Relaxed structures from a DFT study of these cases:
- an O dangling bond (backed by one Si) with Cl in place of the O near the interface of SiO2 on Si(001) (model 3)
- an O dangling bond (backed by one Si) near the interface of SiO2 on Si(001) (model 3)

They can include metastable forms and reference structures, such as a clean host or a free molecule. Learned potentials proposed many of the starting structures, and made any amorphous part.

A periodic cell (ClH5O68Si133), relaxed in r2SCAN:
207
Lattice="10.8886 0 0 0 10.8886 0 0.5359 0.1607 30.0152" pbc="T T T"
O 2.813 8.207 0.151
O 8.309 2.717 0.262
Si 4.408 4.116 0.616
Si 1.657 7.119 0.61
Si 3.938 9.326 0.619
Si 1.29 1.304 0.706
Si 7.246 1.57 0.791
Si 7.455 7.389 0.776
Si 9.148 9.109 0.751
Si 9.41 3.793 0.86
Si 2.821 5.416 1.835
Si 5.577 8.22 1.944
Si 2.832 0.048 1.962
Si 8.308 5.533 1.994
Si 0.094 8.218 1.981
Si 5.67 2.784 2.06
Si 8.303 10.851 2.105
Si 0.04 2.625 2.173
Si 4.225 1.395 3.33
Si 1.49 4.093 3.316
Si 4.219 6.767 3.258
Si 1.46 9.582 3.348
Si 6.972 4.172 3.414
Si 9.715 6.8 3.388
Si 6.842 9.572 3.414
Si 9.633 1.274 3.524
Si 2.852 8.159 4.634
Si 2.852 2.745 4.694
Si 0.165 5.437 4.738
Si 5.548 5.478 4.731
Si 8.278 8.174 4.699
Si 5.531 0.048 4.766
Si 8.29 2.744 4.763
Si 0.146 10.854 4.821
Si 1.502 1.382 6.095
Si 6.914 1.397 6.114
Si 4.204 4.099 6.082
Si 9.681 4.08 6.101
Si 1.521 6.82 6.067
Si 6.927 6.828 6.087
Si 4.174 9.522 6.063
Si 9.631 9.501 6.115
Si 8.296 5.444 7.43
Si 11.018 8.147 7.438
Si 5.556 8.189 7.439
Si 2.836 10.886 7.441
Si 0.137 2.719 7.469
Si 5.559 2.751 7.458
Si 2.858 5.461 7.452
Si 8.284 10.902 7.455
Si 4.197 1.373 8.785
Si 9.65 1.362 8.833
Si 1.503 4.082 8.809
Si 6.942 4.096 8.814
Si 4.218 6.821 8.825
Si 9.665 6.785 8.795
Si 1.47 9.525 8.802
Si 6.908 9.551 8.81
Si 8.283 8.151 10.119
Si 2.868 2.726 10.17
Si 8.285 2.732 10.194
Si 11.021 5.421 10.158
Si 5.592 5.454 10.177
Si 2.836 8.183 10.177
Si 5.54 10.93 10.155
Si 11.013 10.875 10.18
Si 1.513 1.351 11.519
Si 6.87 1.396 11.544
Si 4.241 4.085 11.539
Si 1.497 6.766 11.517
Si 6.96 6.812 11.534
Si 9.619 9.491 11.492
Si 4.187 9.584 11.526
Si 9.674 4.085 11.55
Si 10.953 8.078 12.827
Si 5.575 8.216 12.818
Si 8.204 10.837 12.803
Si 11.057 2.704 12.866
Si 2.903 5.445 12.895
Si 8.317 5.45 12.923
Si 5.558 2.77 12.988
Si 2.846 10.92 12.95
Si 9.588 1.304 14.059
Si 1.428 9.421 14.121
Si 1.563 4.048 14.238
Si 4.278 6.883 14.208
Si 6.965 4.153 14.346
Si 9.66 6.786 14.334
Si 6.884 9.518 14.256
Si 4.198 1.406 14.384
Si 10.879 10.742 15.367
Si 8.377 2.669 15.528
Si 2.811 8.168 15.521
Si 11.099 5.385 15.597
Si 8.264 8.193 15.645
Si 5.76 5.749 15.658
Si 5.578 10.896 15.675
Si 3.046 2.963 15.774
O 1.071 0.896 16.036
Si 10.108 3.636 16.785
Si 7.264 1.144 16.92
Si 4.215 4.621 16.883
Si 1.789 6.557 16.895
Si 3.998 9.626 16.889
Si 9.408 9.76 16.907
Si 0.811 1.982 17.209
O 2.328 2.579 17.262
Si 6.912 7.127 17.254
O 3.008 5.6 17.438
O 8.344 10.903 17.438
H 3.088 10.558 17.614
O 6.748 1.993 18.216
O 5.008 4.008 18.169
H 9.713 4.001 18.158
O 1.074 7.208 18.206
O 9.991 8.997 18.241
Si 5.371 8.524 18.38
O 11.152 1.12 18.474
Si 6.318 3.401 18.885
O 7.56 4.452 18.899
O 9.558 6.434 18.95
Si 10.616 7.675 18.954
Si 7.981 6.02 19.13
O 5.99 9.796 19.243
O 4.752 7.497 19.515
Si 10.906 1.191 20.066
O 5.88 3.1 20.395
O 9.33 1.157 20.483
O 0.696 2.593 20.499
O 11.043 8.112 20.452
O 7.715 6.309 20.722
Si 5.654 10.366 20.729
O 0.707 10.762 20.725
O 4.68 0.765 20.767
O 3.291 2.944 20.969
Si 4.542 7.63 21.122
Si 4.752 2.315 21.233
O 1.565 4.889 21.44
Si 10.95 9.425 21.393
O 7.045 10.846 21.376
Si 1.794 3.28 21.453
O 3.02 7.195 21.459
O 4.897 9.167 21.53
Si 8.601 0.238 21.623
O 9.374 9.706 21.659
O 5.504 6.65 21.962
Si 7.002 6.094 22.17
Si 2.326 6.019 22.332
O 6.982 4.537 22.637
O 5.223 2.497 22.77
O 0.818 9.153 22.785
O 8.753 0.981 23.04
O 3.474 5.207 23.119
Cl 1.479 2.451 23.283
O 1.333 6.666 23.42
O 7.694 6.953 23.358
Si 6.205 3.486 23.609
Si 0.665 8.038 23.946
O 10.009 7.734 24.213
Si 8.125 1.219 24.504
O 7.222 2.56 24.457
O 5.333 4.336 24.671
Si 3.933 5.137 24.659
Si 8.581 7.204 24.689
O 7.242 10.804 24.936
O 4.137 6.632 25.239
O 1.338 8.573 25.295
O 2.764 4.359 25.435
O 9.374 1.461 25.501
O 8.733 5.8 25.501
O 7.968 8.349 25.668
O 5.461 8.874 25.75
H 2.809 10.567 25.819
Si 6.923 9.562 25.937
O 0.777 2.729 26.219
Si 4.57 7.674 26.399
Si 2.139 9.411 26.424
Si 10.174 2.248 26.66
Si 2.069 3.596 26.659
O 9.341 3.604 27.001
Si 8.987 5.191 26.983
O 3.254 8.38 27.035
O 3.168 2.603 27.309
O 5.352 4.136 27.415
O 6.988 10.178 27.442
O 5.404 6.823 27.51
O 1.101 9.95 27.548
O 10.229 6.021 27.646
O 5.416 1.431 27.728
O 1.677 4.738 27.726
O 7.633 5.401 27.835
O 10.349 1.18 27.874
Si 4.612 2.807 27.997
Si 6.045 5.449 28.091
Si 6.18 0.218 28.495
Si 0.58 5.54 28.584
Si 11.034 10.763 28.57
O 9.93 9.742 29.189
O 1.351 6.767 29.303
O 5.111 10.177 29.288
H 7.711 7.308 29.358
O 7.219 0.916 29.509
O 4.445 3.102 29.586
O 10.854 4.505 29.648
H 2.353 2.418 29.739
O 5.771 5.364 29.697
O 0.979 0.347 29.869

A periodic cell (ClH5O68Si133), relaxed in HSE06:
207
Lattice="10.8886 0 0 0 10.8886 0 0.5359 0.1607 30.0152" pbc="T T T"
O 2.822 8.199 0.183
O 8.308 2.718 0.295
Si 4.415 4.123 0.631
Si 1.667 7.111 0.635
Si 3.943 9.319 0.647
Si 1.296 1.294 0.725
Si 7.247 1.568 0.811
Si 7.468 7.388 0.811
Si 9.159 9.112 0.773
Si 9.411 3.789 0.889
Si 2.834 5.418 1.861
Si 2.828 0.034 1.987
Si 8.313 5.529 2.025
Si 0.1 8.211 2
Si 5.584 8.216 1.968
Si 5.668 2.781 2.075
Si 8.306 10.849 2.123
Si 0.046 2.616 2.19
Si 4.224 1.39 3.343
Si 1.496 4.088 3.329
Si 4.227 6.766 3.281
Si 6.97 4.167 3.431
Si 9.721 6.797 3.407
Si 1.461 9.572 3.37
Si 6.846 9.569 3.43
Si 9.636 1.271 3.54
Si 2.855 2.741 4.705
Si 0.172 5.432 4.749
Si 5.551 5.474 4.747
Si 2.856 8.154 4.65
Si 8.281 8.171 4.709
Si 5.533 0.047 4.776
Si 8.292 2.74 4.773
Si 0.147 10.849 4.834
Si 1.504 1.379 6.103
Si 6.916 1.394 6.121
Si 4.205 4.095 6.091
Si 9.684 4.077 6.106
Si 1.525 6.815 6.076
Si 6.931 6.825 6.095
Si 4.177 9.52 6.071
Si 9.631 9.498 6.124
Si 8.299 5.441 7.432
Si 11.02 8.143 7.44
Si 5.558 8.187 7.443
Si 2.839 10.883 7.445
Si 0.137 2.716 7.471
Si 5.562 2.748 7.461
Si 2.86 5.457 7.458
Si 8.284 10.899 7.458
Si 4.199 1.371 8.784
Si 9.65 1.36 8.832
Si 1.503 4.08 8.809
Si 6.944 4.093 8.812
Si 4.219 6.82 8.825
Si 9.667 6.782 8.793
Si 1.471 9.522 8.8
Si 6.909 9.549 8.81
Si 8.284 8.148 10.112
Si 2.869 2.723 10.163
Si 8.285 2.728 10.189
Si 11.021 5.421 10.153
Si 5.594 5.452 10.169
Si 2.835 8.181 10.172
Si 5.541 10.928 10.151
Si 11.013 10.872 10.172
Si 1.514 1.348 11.506
Si 6.869 1.394 11.538
Si 4.242 4.084 11.526
Si 9.672 4.085 11.538
Si 1.496 6.766 11.511
Si 6.959 6.811 11.522
Si 9.62 9.489 11.481
Si 4.185 9.584 11.515
Si 11.056 2.703 12.843
Si 10.952 8.08 12.816
Si 5.572 8.214 12.8
Si 8.204 10.832 12.79
Si 2.905 5.443 12.88
Si 8.315 5.449 12.906
Si 2.845 10.919 12.936
Si 5.554 2.769 12.975
Si 9.591 1.305 14.036
Si 1.428 9.424 14.109
Si 1.56 4.045 14.212
Si 4.277 6.882 14.191
Si 6.878 9.514 14.237
Si 6.96 4.156 14.325
Si 9.653 6.787 14.314
Si 4.193 1.404 14.368
Si 10.871 10.742 15.349
Si 8.374 2.668 15.492
Si 2.813 8.166 15.503
Si 11.098 5.385 15.559
Si 5.756 5.749 15.641
Si 8.245 8.181 15.626
Si 5.576 10.894 15.652
Si 3.032 2.959 15.751
O 1.052 0.879 16.052
Si 10.101 3.643 16.741
Si 7.263 1.147 16.885
Si 4.207 4.617 16.855
Si 1.784 6.552 16.865
Si 4.003 9.623 16.87
Si 9.391 9.752 16.871
Si 0.798 1.992 17.197
O 2.313 2.584 17.234
Si 6.901 7.121 17.247
O 3.001 5.596 17.404
O 8.337 10.902 17.398
H 3.092 10.556 17.588
O 5.01 4.009 18.134
H 9.693 4.024 18.105
O 6.749 2.005 18.173
O 1.056 7.196 18.169
O 9.984 8.986 18.194
Si 5.364 8.524 18.374
O 11.136 1.175 18.485
Si 6.313 3.401 18.856
O 7.553 4.452 18.887
O 9.548 6.441 18.942
Si 10.608 7.676 18.922
Si 7.978 6.015 19.124
O 5.98 9.794 19.236
O 4.749 7.504 19.513
Si 10.894 1.216 20.075
O 5.866 3.091 20.36
O 11.047 8.133 20.408
O 9.322 1.174 20.499
O 0.68 2.607 20.538
O 7.718 6.295 20.717
Si 5.649 10.367 20.719
O 0.696 10.777 20.708
O 4.675 0.764 20.754
O 3.284 2.942 20.955
Si 4.547 7.636 21.12
Si 4.745 2.314 21.21
Si 10.943 9.434 21.36
O 7.04 10.845 21.362
Si 1.8 3.281 21.47
O 1.572 4.888 21.469
O 3.033 7.187 21.461
O 4.891 9.174 21.523
Si 8.594 0.233 21.618
O 9.367 9.703 21.62
O 5.524 6.675 21.961
Si 7.012 6.097 22.169
Si 2.332 6.028 22.346
O 6.964 4.544 22.638
O 5.219 2.5 22.742
O 0.801 9.159 22.754
O 8.747 0.939 23.051
O 3.475 5.225 23.141
Cl 1.524 2.434 23.293
O 1.337 6.691 23.418
O 7.723 6.94 23.357
Si 6.193 3.479 23.596
Si 0.666 8.065 23.934
O 10.018 7.757 24.228
O 7.216 2.55 24.426
Si 8.118 1.213 24.505
O 5.317 4.303 24.671
Si 3.934 5.13 24.677
Si 8.593 7.214 24.694
O 7.231 10.814 24.964
O 4.163 6.615 25.261
O 1.353 8.626 25.262
O 9.364 1.48 25.497
O 2.758 4.367 25.454
O 8.757 5.822 25.52
O 7.962 8.36 25.659
O 5.46 8.869 25.776
H 2.831 10.588 25.861
Si 6.917 9.565 25.954
O 0.78 2.724 26.225
Si 4.569 7.666 26.417
Si 2.142 9.422 26.426
Si 10.173 2.251 26.658
Si 2.065 3.596 26.671
O 9.352 3.613 27.003
Si 8.995 5.199 26.996
O 3.241 8.368 27.026
O 3.17 2.615 27.324
O 5.362 4.133 27.434
O 5.394 6.82 27.537
O 1.092 9.941 27.547
O 6.974 10.18 27.46
O 1.658 4.727 27.74
O 10.228 6.02 27.682
O 5.405 1.432 27.767
O 7.633 5.408 27.833
O 10.343 1.169 27.86
Si 4.61 2.815 28.018
Si 6.048 5.448 28.107
Si 6.178 0.22 28.521
Si 0.579 5.533 28.611
Si 11.036 10.764 28.57
O 9.944 9.748 29.215
O 1.366 6.745 29.333
O 5.121 10.179 29.325
H 7.729 7.293 29.396
O 7.22 0.918 29.529
O 4.434 3.124 29.6
O 10.853 4.507 29.681
O 5.787 5.359 29.711
H 2.395 2.413 29.789
O 0.991 0.366 29.852
